Relaxed surfaces of PtRh3O8Cs (P63/mmc)

Miller indices refer to the conventional cell with roughly a = 6.2 Å, c = 13.8 Å. A slab's termination, or an adsorbate's site, needn't be the most stable one. Unless it was free, the lattice is the bulk crystal's, which may come from another functional.

A (0001) slab (4 Cs, 32 O, 4 Pt and 12 Rh atoms), relaxed in r2SCAN:
52
Lattice="6.1495 0 0 0 10.6512 0 0 0 30.456" pbc="T T F"
Cs 3.074 8.877 8.499
O 1.544 4.434 10.746
O 4.605 4.434 10.746
O 3.074 7.089 10.735
O 1.525 9.77 10.744
O 4.623 9.77 10.745
O 3.074 1.763 10.806
O 6.149 1.759 10.752
O -0.001 7.108 10.778
Pt -0.001 0.004 11.724
Rh 3.074 0.008 11.728
Rh 1.534 2.66 11.695
Rh 4.614 2.659 11.695
Rh 0 5.32 11.684
Pt 3.074 5.315 11.704
Rh 1.527 7.98 11.719
Rh 4.621 7.98 11.719
O 6.149 3.553 12.588
O 3.074 8.867 12.581
O 1.526 0.887 12.691
O 4.622 0.887 12.691
O 3.074 3.553 12.667
O 1.537 6.201 12.672
O 4.611 6.201 12.672
O -0.001 8.879 12.694
Cs 3.074 1.765 15.229
Cs -0.001 7.09 15.227
O 1.537 0.875 17.784
O 4.612 0.875 17.784
O 3.074 3.553 17.762
O 1.547 6.212 17.765
O 4.601 6.212 17.765
O 6.149 8.879 17.789
O 0 3.542 17.875
O 3.074 8.879 17.868
Rh 1.547 2.655 18.737
Rh 4.602 2.655 18.737
Pt 3.074 5.329 18.732
Rh 6.149 5.334 18.728
Rh 1.54 7.985 18.761
Rh 4.609 7.985 18.761
Pt -0.001 10.641 18.752
Rh 3.074 10.646 18.772
O -0.001 7.089 19.65
O -0.001 1.763 19.721
O 3.074 1.783 19.678
O 1.548 4.445 19.711
O 4.6 4.445 19.712
O 3.074 7.084 19.704
O 1.53 9.76 19.71
O 4.619 9.76 19.71
Cs 0 3.552 21.957

A (0001) slab (2 Cs, 16 O, 2 Pt and 6 Rh atoms, net moment 0.6 μB), relaxed in r2SCAN with the first 9 atoms held:
26
Lattice="6.1495 0 0 -3.0747 5.3256 0 0 0 27.9075" pbc="T T F"
Cs 0 3.55 12.679
O 0 1.766 15.228
O -1.546 4.443 15.228
O 1.546 4.443 15.228
O 3.075 1.775 15.31
Pt 0 0 16.198
Rh 3.075 0 16.198
Rh -1.537 2.663 16.198
Rh 1.537 2.663 16.198
O 1.533 0.889 8.223
O 4.616 0.889 8.223
O 3.075 3.559 8.223
O 0 3.554 8.329
Pt 0 0.004 9.172
Rh 3.075 0.017 9.161
Rh 1.549 2.66 9.16
Rh 4.601 2.66 9.16
O 0 1.778 10.131
O 3.075 1.779 10.115
O -1.538 4.442 10.131
O 1.538 4.442 10.131
O 1.521 0.878 17.193
O 4.629 0.878 17.193
O 0 3.55 17.153
O 3.075 3.57 17.193
Cs 3.075 1.775 19.301
